Relaxed crystal structures

GeAs4Te7 (P-3m1), relaxed in r2SCAN+rVV10:
{"group": "P-3m1", "cell": {"a": 4.078, "c": 23.222}, "sites": [["Ge", "1a", 0, 0, 0], ["As", "2d", "1/3", "2/3", 0.1554], ["As", "2d", "1/3", "2/3", 0.4212], ["Te", "1b", 0, 0, 0.5], ["Te", "2c", 0, 0, 0.2227], ["Te", "2d", "1/3", "2/3", 0.647], ["Te", "2d", "1/3", "2/3", 0.9248]]}

HgIn4Te7 (C2), relaxed in r2SCAN+rVV10:
{"group": "C2", "cell": {"a": 14.021, "b": 6.262, "c": 9.804, "beta": 97.9}, "sites": [["Hg", "2a", 0, 0, 0], ["In", "4c", 0.2142, 0.4984, 0.14], ["In", "4c", 0.1376, -0.0085, 0.4291], ["Te", "4c", 0.0575, 0.2802, 0.2244], ["Te", "4c", 0.2996, 0.7779, 0.35], ["Te", "2b", 0, 0.7156, 0.5], ["Te", "4c", 0.8646, 0.7194, 0.0984]]}

Mo4SbTe7 (C2/m), relaxed in r2SCAN+rVV10:
{"group": "C2/m", "cell": {"a": 12.359, "b": 7.146, "c": 13.625, "beta": 90.67}, "sites": [["Sb", "4i", 0.0754, 0, 0.1152], ["Mo", "4i", 0.9123, 0, 0.2492], ["Mo", "4i", 0.4135, 0, 0.2473], ["Mo", "8j", 0.1635, 0.2506, 0.2475], ["Te", "4i", 0.579, 0, 0.1177], ["Te", "8j", 0.329, 0.2517, 0.118], ["Te", "4i", 0.0818, 0, 0.3764], ["Te", "4i", 0.5816, 0, 0.3779], ["Te", "8j", 0.3316, 0.2486, 0.3785]]}

Mo4PoTe7 (P-3m1), relaxed in r2SCAN+rVV10:
{"group": "P-3m1", "cell": {"a": 7.117, "c": 14.257}, "sites": [["Po", "2d", "1/3", "2/3", 0.3826], ["Mo", "2d", "1/3", "2/3", 0.7512], ["Mo", "6i", 0.1658, 0.8342, 0.2486], ["Te", "6i", 0.8334, 0.1666, 0.3742], ["Te", "2d", "1/3", "2/3", 0.1244], ["Te", "6i", 0.8333, 0.1667, 0.1228]]}

Ru4PoTe7 (R3), relaxed in r2SCAN+rVV10:
{"group": "R3", "cell": {"a": 9.153, "c": 11.099}, "sites": [["Ru", "3a", 0, 0, 0], ["Ru", "9b", 0.1694, 0.3392, 0.3314], ["Po", "3a", 0, 0, 0.3695], ["Te", "3a", 0, 0, 0.628], ["Te", "9b", 0.9177, 0.3362, 0.2084], ["Te", "9b", 0.0814, 0.6653, 0.7898]]}

Os4PoTe7 (R3), relaxed in r2SCAN+rVV10:
{"group": "R3", "cell": {"a": 9.16, "c": 11.101}, "sites": [["Os", "3a", 0, 0, 0], ["Os", "9b", 0.1696, 0.3395, 0.3313], ["Po", "3a", 0, 0, 0.3694], ["Te", "3a", 0, 0, 0.628], ["Te", "9b", 0.918, 0.3369, 0.2086], ["Te", "9b", 0.0811, 0.6646, 0.7896]]}
